Relaxed structures from a DFT study of Ga on Si's site next to Sb on Si's site in SiGe (F-43m)

They can include metastable forms and reference structures, such as a clean host or a free molecule. Learned potentials proposed many of the starting structures, and made any amorphous part.

A periodic cell (GaGe256SbSi254), relaxed in r2SCAN:
512
Lattice="0 0 22.1869 -22.1869 0 0 0 -22.1869 0" pbc="T T T"
Ge -16.64 -19.412 0.001
Ge -11.091 -19.412 0.001
Ge -5.544 -19.412 0.002
Ge -0.003 -19.413 0.003
Ge -19.415 -16.638 0.002
Ge -13.866 -16.638 0.001
Ge -8.318 -16.638 0.001
Ge -2.772 -16.638 0.002
Ge -16.641 -13.864 0.002
Ge -11.092 -13.865 0.001
Ge -5.546 -13.865 0.001
Ge -0.001 -13.865 0
Ge -19.415 -11.093 0
Ge -13.866 -11.09 0.002
Ge -8.319 -11.092 0.001
Ge -2.774 -11.093 0.001
Ge -16.641 -8.322 0.002
Ge -11.092 -8.318 0.002
Ge -5.547 -8.32 0.001
Ge -0.001 -8.32 0.001
Ge -19.416 -5.548 0.002
Ge -13.867 -5.549 0.003
Ge -8.319 -5.547 0
Ge -2.774 -5.547 0.001
Ge -16.642 -2.775 0.003
Ge -11.092 -2.774 0.002
Ge -5.546 -2.774 0
Ge -0.002 -2.775 0.002
Ge -19.416 -0.001 0.003
Ge -13.866 0.001 0.001
Ge -8.318 0 0.002
Ge -2.776 -0.001 0.002
Si -20.802 -20.8 1.387
Si -15.253 -20.799 1.387
Si -9.705 -20.8 1.387
Si -4.16 -20.8 1.386
Si -18.028 -18.025 1.387
Si -12.479 -18.025 1.386
Si -6.933 -18.026 1.387
Si -1.388 -18.026 1.386
Si -20.802 -15.251 1.386
Si -15.253 -15.252 1.386
Si -9.706 -15.252 1.387
Si -4.16 -15.252 1.387
Si -18.029 -12.478 1.386
Si -12.479 -12.479 1.387
Si -6.933 -12.479 1.387
Si -1.388 -12.479 1.387
Si -20.801 -9.707 1.386
Si -15.254 -9.706 1.386
Si -9.706 -9.707 1.387
Si -4.16 -9.707 1.387
Si -18.028 -6.934 1.387
Si -12.479 -6.934 1.386
Si -6.933 -6.934 1.387
Si -1.388 -6.934 1.387
Si -20.802 -4.161 1.387
Si -15.254 -4.162 1.387
Si -9.705 -4.162 1.386
Si -4.16 -4.161 1.386
Si -18.028 -1.388 1.387
Si -12.479 -1.387 1.387
Si -6.932 -1.388 1.386
Si -1.388 -1.387 1.387
Ge -19.415 -19.412 2.772
Ge -13.866 -19.412 2.773
Ge -8.318 -19.412 2.773
Ge -2.774 -19.413 2.77
Ge -16.64 -16.638 2.772
Ge -11.092 -16.638 2.773
Ge -5.547 -16.639 2.774
Ge -0.004 -16.638 2.77
Ge -19.416 -13.864 2.771
Ge -13.866 -13.865 2.773
Ge -8.319 -13.865 2.774
Ge -2.774 -13.865 2.773
Ge -16.642 -11.09 2.771
Ge -11.092 -11.093 2.774
Ge -5.547 -11.093 2.774
Ge -0.001 -11.093 2.773
Ge -19.415 -8.32 2.773
Ge -13.866 -8.32 2.77
Ge -8.319 -8.321 2.773
Ge -2.774 -8.32 2.773
Ge -16.641 -5.548 2.773
Ge -11.091 -5.55 2.77
Ge -5.546 -5.547 2.773
Ge -0.001 -5.547 2.774
Ge -19.415 -2.774 2.773
Ge -13.866 -2.775 2.772
Ge -8.317 -2.775 2.771
Ge -2.774 -2.774 2.773
Ge -16.641 0 2.772
Ge -11.092 0 2.772
Ge -5.544 -0.001 2.771
Ge -0.001 0 2.773
Si -18.028 -20.8 4.157
Si -12.477 -20.798 4.158
Si -6.928 -20.8 4.154
Si -1.391 -20.801 4.156
Si -20.806 -18.025 4.153
Si -15.252 -18.024 4.158
Si -9.705 -18.025 4.159
Si -4.157 -18.026 4.156
Si -12.479 -15.251 4.159
Si -6.934 -15.252 4.16
Si -1.388 -15.252 4.159
Si -18.029 -15.25 4.155
Si -20.802 -12.479 4.159
Si -15.254 -12.474 4.154
Si -9.706 -12.48 4.16
Si -4.161 -12.48 4.16
Si -18.028 -9.706 4.159
Si -12.48 -9.703 4.156
Si -6.933 -9.707 4.16
Si -1.388 -9.707 4.16
Si -20.802 -6.934 4.159
Si -15.255 -6.937 4.156
Si -9.706 -6.934 4.159
Si -4.16 -6.934 4.16
Si -18.029 -4.161 4.158
Si -12.479 -4.166 4.153
Si -6.932 -4.161 4.159
Si -1.387 -4.161 4.159
Si -20.802 -1.388 4.158
Si -15.254 -1.387 4.157
Si -9.703 -1.388 4.155
Si -4.16 -1.388 4.159
Ge -16.642 -19.411 5.541
Ge -11.091 -19.412 5.545
Ge -5.54 -19.413 5.54
Ge -0.008 -19.41 5.539
Ge -19.423 -16.635 5.535
Ge -13.866 -16.637 5.545
Ge -8.319 -16.638 5.548
Ge -2.775 -16.638 5.545
Ge -16.643 -13.857 5.537
Ge -11.092 -13.865 5.548
Ge -5.548 -13.866 5.547
Ge -0.002 -13.864 5.545
Ge -19.415 -11.091 5.545
Ge -13.867 -11.086 5.54
Ge -8.319 -11.094 5.547
Ge -2.775 -11.093 5.546
Ge -16.641 -8.32 5.545
Ge -11.091 -8.321 5.545
Ge -5.546 -8.321 5.546
Ge -0.001 -8.32 5.546
Ge -13.864 -5.555 5.539
Ge -19.414 -5.547 5.546
Ge -8.318 -5.549 5.545
Ge -2.773 -5.547 5.546
Ge -16.64 -2.775 5.543
Ge -11.089 -2.782 5.535
Ge -5.545 -2.775 5.545
Ge -0.001 -2.774 5.546
Ge -19.416 0.001 5.543
Ge -13.864 -0.001 5.541
Ge -8.311 -0.002 5.537
Ge -2.774 0 5.545
Si -20.814 -20.802 6.92
Si -15.248 -20.794 6.926
Si -9.69 -20.799 6.919
Si -4.159 -20.8 6.931
Si -18.037 -18.021 6.916
Si -12.475 -18.021 6.932
Si -6.923 -18.027 6.923
Si -1.39 -18.025 6.931
Si -20.803 -15.251 6.931
Si -9.71 -15.256 6.937
Si -4.161 -15.252 6.933
Si -15.252 -15.236 6.919
Si -18.028 -12.476 6.931
Si -12.48 -12.469 6.923
Si -6.935 -12.481 6.935
Si -1.388 -12.479 6.932
Si -20.802 -9.706 6.932
Si -15.254 -9.705 6.931
Si -9.706 -9.707 6.933
Si -4.161 -9.707 6.933
Si -18.029 -6.935 6.931
Si -12.479 -6.936 6.931
Si -6.932 -6.934 6.932
Si -1.388 -6.934 6.933
Si -20.802 -4.161 6.932
Si -15.255 -4.173 6.92
Si -9.704 -4.162 6.931
Si -4.16 -4.162 6.932
Si -18.03 -1.389 6.928
Si -12.474 -1.397 6.916
Si -6.93 -1.387 6.931
Si -1.389 -1.389 6.931
Ge -16.637 -22.183 8.307
Ge -19.435 -19.405 8.297
Ge -13.864 -19.411 8.316
Ge -8.305 -19.408 8.308
Ge -2.775 -19.412 8.319
Ge -16.657 -16.619 8.285
Ge -11.094 -16.64 8.331
Ge -5.547 -16.638 8.32
Ge -0.005 -16.636 8.317
Ge -19.418 -13.861 8.317
Ge -13.862 -13.852 8.308
Ge -8.321 -13.867 8.322
Ge -2.775 -13.864 8.319
Ge -16.641 -11.091 8.319
Ge -11.091 -11.093 8.32
Ge -5.547 -11.093 8.32
Ge -0.003 -11.091 8.318
Ge -19.415 -8.32 8.319
Ge -13.865 -8.322 8.319
Ge -8.318 -8.321 8.319
Ge -2.774 -8.32 8.319
Ge -16.64 -5.551 8.317
Ge -11.09 -5.551 8.317
Ge -5.545 -5.549 8.318
Ge -0.001 -5.547 8.319
Ge -19.414 -2.774 8.318
Ge -13.859 -2.794 8.297
Ge -8.315 -2.777 8.317
Ge -2.774 -2.774 8.319
Ge -11.073 -0.017 8.285
Ge -5.544 0 8.319
Ge -0.005 0.001 8.317
Si -18.059 -20.81 9.673
Si -12.42 -20.788 9.661
Si -6.931 -20.801 9.703
Si -1.39 -20.8 9.705
Si -20.807 -18.022 9.705
Si -15.242 -17.966 9.661
Si -9.697 -18.042 9.698
Si -4.162 -18.026 9.706
Si -6.937 -15.256 9.71
Si -1.39 -15.251 9.706
Si -18.029 -15.242 9.702
Si -12.496 -15.243 9.698
Si -20.804 -12.475 9.705
Si -15.255 -12.477 9.703
Si -9.71 -12.483 9.71
Si -4.161 -12.48 9.707
Si -18.029 -9.706 9.705
Si -12.48 -9.709 9.706
Si -6.934 -9.707 9.707
Si -1.389 -9.706 9.706
Si -20.803 -6.935 9.705
Si -15.254 -6.937 9.705
Si -9.705 -6.936 9.706
Si -4.16 -6.935 9.706
Si -18.031 -4.166 9.703
Si -12.476 -4.166 9.705
Si -6.929 -4.163 9.705
Si -1.389 -4.162 9.705
Si -20.806 -1.39 9.702
Si -15.264 -1.419 9.673
Si -9.696 -1.388 9.702
Si -4.159 -1.388 9.705
Ge -16.748 -19.289 10.973
Ge -13.743 -0.107 10.973
Ge -11.067 -19.427 11.081
Ge -5.549 -19.412 11.094
Ge -0.006 -19.41 11.091
Ge -19.433 -16.616 11.087
Ge -13.881 -16.614 11.081
Ge -8.328 -16.639 11.096
Ge -2.776 -16.638 11.093
Ge -11.093 -13.874 11.096
Ge -5.548 -13.865 11.093
Ge -0.008 -13.858 11.092
Ge -16.652 -13.85 11.096
Ge -19.421 -11.085 11.093
Ge -13.866 -11.095 11.094
Ge -8.319 -11.094 11.093
Ge -2.776 -11.091 11.093
Ge -16.64 -8.322 11.094
Ge -11.092 -8.322 11.093
Ge -5.545 -8.322 11.093
Ge -0.003 -8.319 11.093
Ge -19.416 -5.551 11.093
Ge -13.864 -5.552 11.091
Ge -8.311 -5.554 11.092
Ge -2.773 -5.549 11.093
Ge -16.639 -2.785 11.093
Ge -11.07 -2.792 11.087
Ge -5.539 -2.78 11.093
Ge -0.004 -2.775 11.093
Ge -19.426 0.002 11.093
Ge -8.304 -0.011 11.096
Ge -2.775 0.001 11.093
Ga -12.433 -17.979 12.449
Si -20.811 -20.799 12.481
Sb -15.248 -20.794 12.502
Si -9.691 -20.804 12.46
Si -4.162 -20.799 12.479
Si -18.058 -17.987 12.495
Si -6.937 -18.025 12.479
Si -1.391 -18.024 12.481
Si -4.163 -15.252 12.481
Si -20.813 -15.239 12.482
Si -15.257 -15.237 12.46
Si -9.689 -15.235 12.498
Si -18.037 -12.468 12.478
Si -12.478 -12.483 12.479
Si -6.921 -12.467 12.482
Si -1.392 -12.475 12.481
Si -20.805 -9.703 12.48
Si -15.253 -9.709 12.48
Si -9.706 -9.709 12.481
Si -4.157 -9.703 12.481
Si -18.028 -6.937 12.48
Si -12.478 -6.937 12.481
Si -6.929 -6.938 12.481
Si -1.391 -6.937 12.48
Si -20.817 -4.176 12.478
Si -15.253 -4.17 12.481
Si -9.692 -4.172 12.482
Si -4.157 -4.165 12.48
Si -18.07 -1.43 12.467
Si -12.441 -1.417 12.495
Si -6.922 -1.396 12.478
Si -1.39 -1.388 12.48
Ge -11.081 -22.172 13.866
Ge -19.424 -19.413 13.866
Ge -8.326 -19.408 13.867
Ge -2.776 -19.412 13.867
Ge -16.626 -16.628 13.866
Ge -11.059 -16.606 13.885
Ge -5.549 -16.638 13.867
Ge -0.004 -16.637 13.867
Ge -19.414 -13.862 13.868
Ge -13.862 -13.872 13.867
Ge -2.775 -13.865 13.867
Ge -8.302 -13.848 13.865
Ge -16.64 -11.093 13.868
Ge -11.092 -11.096 13.867
Ge -5.539 -11.085 13.868
Ge -0.001 -11.092 13.868
Ge -19.415 -8.321 13.868
Ge -13.866 -8.322 13.867
Ge -8.319 -8.321 13.867
Ge -2.773 -8.32 13.869
Ge -16.642 -5.552 13.869
Ge -0.009 -5.556 13.87
Ge -11.09 -5.55 13.867
Ge -5.546 -5.548 13.868
Ge -19.441 -2.8 13.874
Ge -13.866 -2.783 13.866
Ge -8.316 -2.773 13.868
Ge -2.775 -2.774 13.868
Ge -5.547 0.001 13.868
Ge -0.006 -0.001 13.869
Ge -13.739 -19.285 14.004
Ge -16.766 -0.125 13.982
Si -18.064 -20.787 15.294
Si -12.462 -20.818 15.3
Si -6.936 -20.795 15.25
Si -1.391 -20.799 15.255
Si -20.805 -18.022 15.257
Si -15.272 -18.008 15.3
Si -9.696 -18.004 15.259
Si -4.163 -18.025 15.254
Si -18.026 -15.252 15.253
Si -1.39 -15.251 15.255
Si -12.458 -15.242 15.259
Si -6.932 -15.249 15.256
Si -20.802 -12.478 15.255
Si -15.249 -12.482 15.25
Si -9.703 -12.478 15.256
Si -4.159 -12.478 15.255
Si -18.027 -9.707 15.254
Si -12.479 -9.709 15.254
Si -6.932 -9.706 15.255
Si -1.388 -9.707 15.255
Si -20.803 -6.937 15.255
Si -15.253 -6.937 15.255
Si -9.705 -6.936 15.255
Si -4.161 -6.934 15.255
Si -18.031 -4.169 15.257
Si -12.476 -4.164 15.257
Si -6.932 -4.161 15.255
Si -1.391 -4.162 15.255
Si -20.81 -1.39 15.257
Si -15.241 -1.424 15.294
Si -9.705 -1.385 15.253
Si -4.161 -1.386 15.254
Ge -8.318 -22.184 16.641
Ge -5.547 -19.413 16.641
Ge -0.004 -19.412 16.643
Ge -19.414 -16.637 16.642
Ge -2.776 -16.638 16.641
Ge -16.638 -13.864 16.641
Ge -5.545 -13.865 16.642
Ge -0.002 -13.865 16.641
Ge -19.414 -11.092 16.642
Ge -13.866 -11.093 16.641
Ge -8.319 -11.091 16.642
Ge -2.773 -11.092 16.642
Ge -16.641 -8.321 16.642
Ge -11.092 -8.322 16.641
Ge -5.546 -8.319 16.642
Ge -0.002 -8.321 16.642
Ge -19.418 -5.552 16.645
Ge -13.866 -5.55 16.643
Ge -8.319 -5.548 16.641
Ge -2.775 -5.548 16.642
Ge -11.091 -2.773 16.642
Ge -5.546 -2.773 16.642
Ge -0.006 -2.777 16.645
Ge -2.775 0 16.642
Ge -16.65 -19.41 16.666
Ge -11.07 -19.404 16.654
Ge -13.858 -16.617 16.654
Ge -8.306 -16.641 16.653
Ge -11.095 -13.852 16.653
Ge -16.647 -2.797 16.664
Ge -19.438 -0.006 16.664
Ge -13.864 -0.009 16.666
Si -20.816 -20.798 18.043
Si -15.256 -20.802 18.04
Si -9.696 -20.797 18.037
Si -4.161 -20.799 18.027
Si -18.04 -18.024 18.042
Si -12.477 -18.023 18.03
Si -6.923 -18.023 18.037
Si -1.39 -18.024 18.028
Si -20.802 -15.251 18.028
Si -4.16 -15.251 18.029
Si -15.251 -15.242 18.037
Si -9.704 -15.25 18.027
Si -18.027 -12.479 18.027
Si -12.477 -12.469 18.037
Si -6.933 -12.479 18.028
Si -1.387 -12.479 18.028
Si -20.802 -9.707 18.028
Si -15.253 -9.707 18.027
Si -9.705 -9.706 18.029
Si -4.16 -9.707 18.028
Si -18.028 -6.937 18.03
Si -12.478 -6.936 18.028
Si -6.933 -6.934 18.028
Si -1.388 -6.934 18.028
Si -20.802 -4.162 18.029
Si -15.252 -4.175 18.043
Si -9.705 -4.161 18.028
Si -4.161 -4.161 18.028
Si -18.03 -1.389 18.036
Si -12.478 -1.399 18.042
Si -6.933 -1.386 18.027
Si -1.391 -1.388 18.03
Ge -19.422 -19.413 19.425
Ge -13.863 -19.41 19.417
Ge -8.311 -19.411 19.422
Ge -2.775 -19.413 19.415
Ge -16.64 -16.636 19.417
Ge -11.09 -16.636 19.416
Ge -5.54 -16.638 19.421
Ge -0.001 -16.639 19.415
Ge -19.413 -13.865 19.414
Ge -13.864 -13.857 19.422
Ge -8.319 -13.865 19.416
Ge -2.773 -13.865 19.415
Ge -16.64 -11.092 19.415
Ge -11.092 -11.086 19.421
Ge -5.547 -11.093 19.415
Ge -0.001 -11.093 19.415
Ge -19.415 -8.321 19.416
Ge -13.867 -8.321 19.415
Ge -8.319 -8.319 19.415
Ge -2.774 -8.32 19.415
Ge -16.643 -5.556 19.423
Ge -11.092 -5.547 19.415
Ge -5.547 -5.547 19.415
Ge -0.002 -5.548 19.415
Ge -19.417 -2.776 19.419
Ge -13.867 -2.781 19.425
Ge -8.319 -2.773 19.414
Ge -2.775 -2.775 19.416
Ge -16.643 -0.002 19.422
Ge -11.09 0.001 19.417
Ge -5.546 0 19.415
Ge -0.01 -0.002 19.423
Si -18.03 -20.8 20.805
Si -12.479 -20.8 20.802
Si -6.93 -20.8 20.805
Si -1.392 -20.799 20.805
Si -20.806 -18.024 20.806
Si -15.254 -18.025 20.802
Si -9.705 -18.025 20.802
Si -4.157 -18.025 20.804
Si -18.028 -15.251 20.803
Si -12.479 -15.251 20.802
Si -6.932 -15.252 20.802
Si -1.388 -15.252 20.801
Si -20.801 -12.479 20.8
Si -15.254 -12.476 20.805
Si -9.705 -12.478 20.802
Si -4.16 -12.479 20.801
Si -18.028 -9.707 20.801
Si -12.479 -9.703 20.804
Si -6.933 -9.707 20.801
Si -1.388 -9.707 20.801
Si -20.802 -6.934 20.801
Si -15.253 -6.938 20.805
Si -9.706 -6.934 20.801
Si -4.161 -6.934 20.801
Si -18.028 -4.163 20.804
Si -12.478 -4.165 20.806
Si -6.933 -4.16 20.8
Si -1.388 -4.161 20.801
Si -20.803 -1.388 20.804
Si -15.254 -1.389 20.805
Si -9.705 -1.387 20.803
Si -4.161 -1.387 20.801
